Relaxed structures from a DFT study of Sb on Ge's site at the 90° Shockley partial in Ge (Fd-3m)

They can include metastable forms and reference structures, such as a clean host or a free molecule. Learned potentials proposed many of the starting structures, and made any amorphous part.

The defect in the dipole's cell (Ge575Sb, charge +1), relaxed in r2SCAN:
576
Lattice="19.6782 -19.7375 0.0104 21.9969 19.7375 -0.0297 0 0 16.0607" pbc="T T T"
Ge 20.511 -16.855 0.016
Ge 22.79 -16.016 0.014
Ge 15.744 -13.56 0.015
Ge 22.698 -13.559 0.01
Ge 18.062 -12.733 0.014
Ge 24.976 -12.692 0.007
Ge 11.009 -10.287 0.016
Ge 18.025 -10.266 0.01
Ge 24.947 -10.251 0.004
Ge 20.347 -9.448 0.008
Ge 20.374 -6.986 0.008
Ge 27.267 -6.995 -0.005
Ge 15.733 -6.158 0.002
Ge 22.699 -6.164 0.004
Ge 29.575 -6.197 0.018
Ge 8.612 -6.142 0.009
Ge 29.607 -3.751 0.027
Ge 15.833 -3.688 0.003
Ge 22.8 -3.703 0.005
Ge 3.831 -2.876 0.021
Ge 18.205 -2.879 0.002
Ge 25.133 -2.881 -0.004
Ge 18.518 -0.426 0.009
Ge 1.132 0.415 0.032
Ge 20.851 0.417 -0.01
Ge 35.565 2.808 0.036
Ge 7.673 2.918 -0.005
Ge 21.143 2.87 0.001
Ge 14.355 3.02 0.016
Ge 23.488 3.704 0.001
Ge 37.858 3.712 0.002
Ge 16.657 3.765 0.003
Ge 30.641 6.135 0.023
Ge 16.718 6.2 0.006
Ge 23.601 6.165 -0.002
Ge 33.005 6.942 -0.002
Ge 19.023 7.006 -0.002
Ge 25.941 6.98 0.003
Ge 25.978 9.449 -0.002
Ge 12.158 9.456 -0.013
Ge 19.046 9.453 0.001
Ge 14.458 10.251 0.023
Ge 21.349 10.281 -0.007
Ge 28.31 10.267 0.01
Ge 21.316 12.738 -0.009
Ge 28.289 12.744 -0.005
Ge 16.724 13.496 -0.014
Ge 23.62 13.565 -0.011
Ge 23.526 16.025 -0.012
Ge 18.903 16.829 -0.014
Ge 3.498 -0.413 0.082
Ge 7.951 0.45 0.072
Ge 14.435 12.683 0.058
Ge 31.924 -3.011 0.16
Ge 30.523 3.643 0.162
Ge 13.923 0.642 0.275
Ge 32.495 -0.681 0.736
Ge 11.604 0.649 1.304
Ge 34.812 -0.645 1.739
Ge 11.041 3.002 1.841
Ge 12.199 -6.08 1.943
Ge 12.234 -3.575 1.875
Ge 24.332 0.405 1.94
Ge 8.716 7.067 1.937
Ge 17.063 -16.856 2.03
Ge 19.353 -16.012 2.027
Ge 19.24 -13.555 2.019
Ge 26.125 -13.526 1.999
Ge 14.513 -12.791 2.02
Ge 21.542 -12.729 2.015
Ge 14.504 -10.294 2.011
Ge 21.505 -10.273 2.012
Ge 28.376 -10.249 1.983
Ge 16.844 -9.461 2.02
Ge 30.689 -9.497 2.002
Ge 9.838 -9.432 2.027
Ge 23.808 -9.439 2.013
Ge 30.682 -7.079 2.01
Ge 16.875 -6.981 2.022
Ge 23.833 -6.988 2.011
Ge 9.845 -6.922 2.012
Ge 19.221 -6.17 2.018
Ge 26.143 -6.171 2.004
Ge 5.035 -3.686 2.034
Ge 19.325 -3.703 2.021
Ge 26.233 -3.717 2.006
Ge 35.23 -3.036 2.012
Ge 21.674 -2.876 2.01
Ge 28.546 -2.918 2.043
Ge 7.356 -2.825 2.043
Ge 14.678 -2.816 1.987
Ge 28.797 -0.455 1.963
Ge 21.96 -0.421 1.991
Ge 17.489 0.424 2.039
Ge 39.378 0.417 1.992
Ge 4.267 2.887 2.015
Ge 17.713 2.88 2.015
Ge 24.637 2.859 1.998
Ge 34.18 3.539 2.005
Ge 20.034 3.706 2.011
Ge 27.024 3.653 2.005
Ge 6.511 3.77 1.98
Ge 13.27 3.898 1.997
Ge 27.118 6.134 1.998
Ge 34.167 6.059 1.998
Ge 20.141 6.162 2.007
Ge 13.297 6.303 2.011
Ge 15.606 7.033 2.014
Ge 22.459 6.996 2.005
Ge 29.503 9.442 2.018
Ge 15.611 9.46 2.026
Ge 22.497 9.458 2.004
Ge 17.903 10.276 2.009
Ge 24.817 10.283 2.003
Ge 17.868 12.719 2.009
Ge 24.795 12.749 2
Ge 20.154 13.552 2.001
Ge 27.114 13.583 2.003
Ge 20.057 16.002 1.994
Ge 22.334 16.846 1.993
Ge 22.025 19.308 2.004
Ge 32.972 -6.294 2.106
Ge 15.176 -0.384 2.085
Ge 4.672 0.436 2.088
Ge 31.721 2.754 2.143
Ge 29.477 6.94 2.052
Ge 32.963 -3.873 2.17
Ge 7.086 -0.354 2.197
Ge 31.087 0.35 2.425
Ge 11.74 -0.356 3.607
Ge 35.77 0.349 3.836
Ge 11.131 -2.764 3.91
Ge 38.184 -0.442 3.939
Ge 27.657 0.38 3.941
Ge 9.887 3.854 3.861
Ge 9.872 6.277 3.921
Ge 20.52 -16.85 4.034
Ge 22.797 -16.008 4.033
Ge 15.732 -13.582 4.022
Ge 22.693 -13.558 4.024
Ge 18.053 -12.748 4.023
Ge 24.98 -12.727 4.017
Ge 11.007 -10.299 4.028
Ge 18.023 -10.282 4.022
Ge 24.939 -10.284 4.015
Ge 20.345 -9.459 4.02
Ge 27.232 -9.466 3.998
Ge 13.336 -9.426 4.009
Ge 20.376 -6.998 4.019
Ge 27.233 -7.039 4.01
Ge 13.352 -6.921 3.986
Ge 29.543 -6.31 4.013
Ge 22.696 -6.167 4.017
Ge 8.682 -6.053 4.031
Ge 15.714 -6.13 4.027
Ge 29.57 -3.905 4.027
Ge 36.341 -3.78 4.048
Ge 22.798 -3.71 4.013
Ge 15.787 -3.648 4.034
Ge 8.671 -3.531 4.023
Ge 3.801 -2.885 4.031
Ge 18.182 -2.864 4.029
Ge 25.12 -2.887 4.008
Ge 3.48 -0.422 4.037
Ge 25.343 -0.43 3.985
Ge 1.154 0.425 4.013
Ge 20.869 0.415 4.034
Ge 28.154 2.811 4.038
Ge 35.494 2.82 3.984
Ge 14.29 2.908 3.981
Ge 21.154 2.87 4.015
Ge 7.622 3.017 4.014
Ge 16.601 3.711 4.018
Ge 23.5 3.701 4.006
Ge 37.816 3.687 3.99
Ge 16.695 6.164 4.02
Ge 23.614 6.168 4.006
Ge 32.997 6.928 4.014
Ge 19.004 6.982 4.012
Ge 25.958 6.985 4.004
Ge 12.159 7.071 4.015
Ge 19.035 9.433 4.012
Ge 12.152 9.489 4.022
Ge 25.998 9.465 4.004
Ge 14.466 10.239 4.043
Ge 21.337 10.27 4.012
Ge 28.335 10.303 4.016
Ge 21.307 12.727 4.009
Ge 28.337 12.799 4.006
Ge 16.721 13.516 4.027
Ge 23.608 13.554 4.005
Ge 23.506 16.011 4
Ge 18.906 16.843 4
Ge 18.497 -0.411 4.086
Ge 14.033 0.446 4.064
Ge 30.643 6.084 4.082
Ge 14.451 12.66 4.08
Ge 31.8 -3.01 4.183
Ge 30.599 3.578 4.16
Ge 8.05 0.629 4.3
Ge 31.235 -0.659 4.726
Ge 10.359 0.641 5.342
Ge 28.913 -0.648 5.749
Ge 39.356 0.409 5.944
Ge 10.92 2.982 5.87
Ge 17.022 -16.865 6.033
Ge 19.325 -16.027 6.037
Ge 19.227 -13.567 6.035
Ge 26.124 -13.51 6.039
Ge 14.556 -12.739 6.027
Ge 21.531 -12.741 6.033
Ge 14.529 -10.261 6.014
Ge 21.493 -10.285 6.03
Ge 28.384 -10.259 6.001
Ge 23.796 -9.458 6.022
Ge 30.684 -9.463 6.037
Ge 9.836 -9.44 6.036
Ge 16.862 -9.446 6.026
Ge 16.891 -6.976 6.022
Ge 23.815 -7.011 6.025
Ge 30.679 -7.043 6.045
Ge 9.844 -6.934 6.034
Ge 19.233 -6.167 6.025
Ge 26.121 -6.207 6.017
Ge 12.192 -6.089 6.01
Ge 26.179 -3.771 6.02
Ge 5.017 -3.706 6.028
Ge 19.34 -3.706 6.024
Ge 12.221 -3.586 5.985
Ge 28.482 -3.026 6.007
Ge 21.687 -2.875 6.022
Ge 35.173 -2.926 6.029
Ge 7.319 -2.821 6.02
Ge 34.896 -0.458 5.955
Ge 21.98 -0.423 6.034
Ge 24.313 0.422 6.014
Ge 4.274 2.9 6.028
Ge 17.698 2.873 6.028
Ge 24.625 2.875 6.021
Ge 13.23 3.742 5.998
Ge 20.027 3.698 6.018
Ge 26.997 3.689 6.019
Ge 34.316 3.666 6.025
Ge 6.523 3.794 6.043
Ge 34.234 6.143 6.013
Ge 13.265 6.187 6.006
Ge 20.137 6.159 6.019
Ge 27.105 6.158 6.02
Ge 8.732 7.047 5.956
Ge 15.571 6.987 6.029
Ge 22.46 6.986 6.014
Ge 15.594 9.426 6.046
Ge 22.496 9.447 6.015
Ge 29.496 9.457 6.028
Ge 17.895 10.244 6.021
Ge 24.816 10.27 6.013
Ge 17.872 12.685 6.018
Ge 24.789 12.736 6.01
Ge 20.149 13.554 6.014
Ge 27.105 13.567 6.011
Ge 20.062 16.011 6.011
Ge 22.342 16.851 6.009
Ge 22.043 19.318 5.983
Ge 32.978 -6.271 6.089
Ge 32.956 -3.849 6.142
Ge 14.633 -2.814 6.067
Ge 6.806 -0.383 6.13
Ge 4.503 0.433 6.068
Ge 17.317 0.428 6.095
Ge 31.994 2.797 6.133
Ge 29.459 6.968 6.051
Ge 14.891 -0.346 6.203
Ge 32.617 0.385 6.432
Ge 10.229 -0.389 7.62
Ge 27.941 0.341 7.848
Ge 10.852 -2.801 7.916
Ge 36.045 0.378 7.926
Ge 9.889 3.842 7.912
Ge 20.511 -16.855 8.043
Ge 22.791 -16.016 8.043
Ge 15.74 -13.563 8.04
Ge 22.698 -13.558 8.039
Ge 18.058 -12.734 8.043
Ge 24.976 -12.692 8.037
Ge 11.009 -10.292 8.044
Ge 18.023 -10.267 8.039
Ge 24.947 -10.25 8.034
Ge 13.346 -9.452 8.023
Ge 20.345 -9.449 8.038
Ge 27.249 -9.434 8.008
Ge 13.378 -6.963 8
Ge 20.374 -6.987 8.038
Ge 27.267 -6.995 8.025
Ge 15.732 -6.158 8.032
Ge 22.699 -6.164 8.034
Ge 29.575 -6.195 8.047
Ge 8.612 -6.141 8.039
Ge 36.327 -3.801 8.011
Ge 8.53 -3.665 8.028
Ge 15.833 -3.689 8.033
Ge 22.802 -3.703 8.034
Ge 18.205 -2.879 8.032
Ge 25.134 -2.879 8.025
Ge 18.517 -0.427 8.039
Ge 25.514 -0.435 7.957
Ge 38.349 -0.439 7.986
Ge 20.85 0.417 8.019
Ge 28.2 2.81 7.98
Ge 35.532 2.816 8.029
Ge 7.673 2.918 8.025
Ge 21.141 2.869 8.029
Ge 14.354 3.02 8.047
Ge 30.612 3.588 8.049
Ge 23.485 3.704 8.024
Ge 37.833 3.709 8.025
Ge 16.656 3.764 8.034
Ge 30.649 6.092 8.038
Ge 16.718 6.2 8.037
Ge 23.601 6.165 8.027
Ge 9.864 6.263 7.965
Ge 32.998 6.94 8.015
Ge 12.163 7.036 8.009
Ge 19.022 7.005 8.028
Ge 25.942 6.98 8.026
Ge 25.978 9.449 8.026
Ge 12.158 9.456 8.016
Ge 19.046 9.452 8.031
Ge 21.349 10.281 8.023
Ge 28.31 10.27 8.034
Ge 21.316 12.738 8.021
Ge 28.288 12.746 8.024
Ge 16.721 13.502 8.015
Ge 23.619 13.566 8.019
Ge 23.526 16.025 8.017
Ge 18.898 16.831 8.015
Ge 29.609 -3.75 8.055
Ge 3.831 -2.875 8.051
Ge 3.498 -0.412 8.112
Ge 1.133 0.416 8.061
Ge 7.951 0.451 8.102
Ge 14.458 10.251 8.053
Ge 14.434 12.683 8.086
Ge 31.92 -2.99 8.182
Ge 13.923 0.642 8.305
Ge 32.487 -0.649 8.709
Ge 11.604 0.65 9.335
Ge 34.796 -0.64 9.75
Ge 12.234 -3.575 9.905
Ge 11.041 3.002 9.871
Ge 17.063 -16.855 10.043
Ge 19.24 -13.555 10.047
Ge 26.125 -13.526 10.029
Ge 14.512 -12.79 10.046
Ge 21.542 -12.729 10.045
Ge 14.505 -10.293 10.039
Ge 21.505 -10.272 10.041
Ge 28.376 -10.249 10.012
Ge 16.844 -9.461 10.049
Ge 30.689 -9.498 10.032
Ge 23.807 -9.439 10.043
Ge 30.682 -7.08 10.039
Ge 23.833 -6.988 10.041
Ge 9.845 -6.922 10.042
Ge 19.221 -6.169 10.048
Ge 26.143 -6.171 10.034
Ge 12.199 -6.08 9.973
Ge 26.232 -3.718 10.035
Ge 35.224 -3.028 10.039
Ge 21.674 -2.876 10.039
Ge 14.678 -2.815 10.017
Ge 28.802 -0.455 9.986
Ge 21.96 -0.421 10.019
Ge 24.332 0.405 9.964
Ge 39.377 0.418 10.014
Ge 4.267 2.887 10.044
Ge 17.713 2.88 10.046
Ge 24.636 2.859 10.017
Ge 34.18 3.541 10.022
Ge 20.034 3.706 10.04
Ge 27.023 3.655 9.997
Ge 6.51 3.77 10.01
Ge 13.27 3.898 10.028
Ge 27.117 6.136 10.022
Ge 34.166 6.061 10.015
Ge 20.141 6.162 10.036
Ge 13.297 6.303 10.041
Ge 29.476 6.943 10.047
Ge 15.606 7.033 10.045
Ge 22.459 6.996 10.033
Ge 8.716 7.067 9.967
Ge 29.503 9.444 10.038
Ge 22.497 9.457 10.034
Ge 17.903 10.276 10.038
Ge 24.817 10.283 10.031
Ge 17.868 12.719 10.035
Ge 24.795 12.749 10.03
Ge 20.154 13.552 10.03
Ge 27.115 13.583 10.032
Ge 20.057 16.003 10.02
Ge 22.334 16.846 10.022
Ge 22.024 19.308 10.032
Ge 19.353 -16.012 10.051
Ge 9.839 -9.432 10.053
Ge 16.876 -6.981 10.052
Ge 32.97 -6.29 10.131
Ge 5.035 -3.686 10.064
Ge 19.325 -3.702 10.051
Ge 28.546 -2.918 10.071
Ge 7.357 -2.825 10.073
Ge 15.175 -0.384 10.116
Ge 4.672 0.436 10.119
Ge 17.489 0.424 10.069
Ge 31.719 2.751 10.105
Ge 15.61 9.46 10.056
Ge 32.959 -3.868 10.186
Ge 7.086 -0.354 10.227
Ge 31.1 0.349 10.437
Ge 11.74 -0.356 11.638
Ge 35.775 0.341 11.846
Ge 11.131 -2.764 11.94
Ge 9.886 3.855 11.892
Ge 15.736 -13.579 12.047
Ge 24.98 -12.728 12.047
Ge 24.938 -10.285 12.045
Ge 20.347 -9.459 12.05
Ge 27.231 -9.469 12.028
Ge 13.338 -9.424 12.038
Ge 20.376 -6.997 12.049
Ge 27.23 -7.042 12.04
Ge 13.352 -6.919 12.015
Ge 29.54 -6.316 12.043
Ge 22.696 -6.168 12.047
Ge 22.797 -3.711 12.043
Ge 25.119 -2.888 12.038
Ge 25.337 -0.431 12.013
Ge 38.189 -0.444 11.963
Ge 1.153 0.425 12.041
Ge 27.653 0.369 11.962
Ge 35.527 2.814 11.975
Ge 14.29 2.908 12.012
Ge 21.156 2.87 12.044
Ge 7.621 3.017 12.045
Ge 30.501 3.645 12.031
Ge 16.602 3.711 12.048
Ge 23.503 3.701 12.03
Ge 37.84 3.69 12.012
Ge 23.613 6.168 12.035
Ge 9.872 6.277 11.952
Ge 33.004 6.932 12.031
Ge 19.005 6.982 12.042
Ge 25.956 6.986 12.028
Ge 12.159 7.071 12.045
Ge 19.035 9.433 12.041
Ge 25.997 9.466 12.033
Ge 21.337 10.27 12.042
Ge 28.336 10.301 12.041
Ge 21.307 12.726 12.038
Ge 28.337 12.797 12.035
Ge 23.608 13.554 12.035
Ge 23.506 16.011 12.029
Ge 18.909 16.842 12.027
Ge 20.52 -16.851 12.06
Ge 22.796 -16.008 12.062
Ge 22.693 -13.558 12.053
Ge 18.057 -12.746 12.053
Ge 11.008 -10.294 12.057
Ge 18.025 -10.28 12.051
Ge 8.682 -6.053 12.061
Ge 15.715 -6.129 12.057
Ge 29.564 -3.912 12.056
Ge 36.345 -3.784 12.067
Ge 15.788 -3.647 12.065
Ge 8.671 -3.532 12.054
Ge 3.801 -2.886 12.061
Ge 18.182 -2.863 12.059
Ge 3.479 -0.423 12.067
Ge 18.497 -0.41 12.116
Ge 14.033 0.446 12.094
Ge 20.869 0.416 12.063
Ge 28.096 2.808 12.051
Ge 30.633 6.136 12.096
Ge 16.695 6.164 12.05
Ge 12.152 9.489 12.052
Ge 14.465 10.241 12.072
Ge 14.45 12.663 12.106
Ge 16.722 13.513 12.053
Ge 31.797 -3.029 12.206
Ge 8.05 0.629 12.331
Ge 31.216 -0.682 12.731
Ge 10.359 0.64 13.372
Ge 28.906 -0.646 13.779
Ge 10.92 2.982 13.901
Ge 14.533 -10.251 14.044
Ge 28.384 -10.259 14.031
Ge 26.121 -6.207 14.048
Ge 12.193 -6.089 14.04
Ge 12.221 -3.586 14.015
Ge 28.483 -3.027 14.038
Ge 34.948 -0.481 13.98
Ge 24.312 0.421 14.043
Ge 39.357 0.407 13.973
Ge 13.23 3.743 14.028
Ge 20.031 3.698 14.049
Ge 13.265 6.188 14.037
Ge 20.138 6.159 14.05
Ge 34.242 6.176 14.044
Ge 8.732 7.046 13.987
Ge 22.462 6.985 14.045
Ge 22.496 9.447 14.046
Ge 24.817 10.268 14.044
Ge 17.872 12.684 14.047
Ge 24.789 12.735 14.04
Ge 20.15 13.553 14.044
Ge 27.106 13.564 14.041
Ge 20.063 16.01 14.04
Ge 22.343 16.85 14.039
Ge 22.045 19.317 14.013
Ge 17.031 -16.867 14.062
Ge 19.331 -16.027 14.067
Ge 19.229 -13.567 14.065
Ge 26.124 -13.51 14.069
Ge 14.572 -12.728 14.058
Ge 21.533 -12.741 14.063
Ge 21.494 -10.284 14.061
Ge 23.797 -9.458 14.053
Ge 30.684 -9.463 14.068
Ge 9.836 -9.44 14.067
Ge 16.867 -9.442 14.056
Ge 16.892 -6.974 14.053
Ge 23.815 -7.01 14.056
Ge 30.679 -7.043 14.076
Ge 9.844 -6.933 14.064
Ge 32.979 -6.272 14.119
Ge 19.234 -6.166 14.055
Ge 26.178 -3.77 14.051
Ge 5.017 -3.708 14.058
Ge 19.34 -3.705 14.054
Ge 21.687 -2.875 14.053
Ge 35.187 -2.948 14.058
Ge 7.318 -2.822 14.05
Ge 14.633 -2.814 14.098
Ge 21.978 -0.423 14.064
Ge 4.503 0.433 14.099
Ge 17.317 0.429 14.126
Ge 4.273 2.9 14.059
Ge 17.7 2.873 14.059
Ge 24.616 2.874 14.051
Ge 26.983 3.698 14.051
Ge 34.476 3.71 14.052
Ge 6.522 3.793 14.073
Ge 27.095 6.165 14.05
Ge 15.571 6.988 14.059
Ge 29.447 6.976 14.083
Ge 15.593 9.427 14.076
Ge 29.494 9.464 14.059
Ge 17.895 10.243 14.05
Ge 32.96 -3.849 14.17
Ge 6.805 -0.384 14.16
Ge 14.892 -0.346 14.233
Sb 31.977 2.791 14.151
Ge 32.643 0.215 14.481
Ge 10.229 -0.389 15.65
Ge 10.852 -2.801 15.947
Ge 27.934 0.334 15.886
Ge 9.889 3.842 15.942
Ge 27.249 -9.435 16.039
Ge 13.378 -6.962 16.031
Ge 36.335 -3.809 16.046
Ge 25.507 -0.436 15.989
Ge 38.359 -0.441 16.021
Ge 36.055 0.368 15.968
Ge 28.15 2.805 16.027
Ge 9.864 6.263 15.996
Ge 12.163 7.036 16.039
Ge 13.348 -9.45 16.056
Ge 8.529 -3.665 16.059
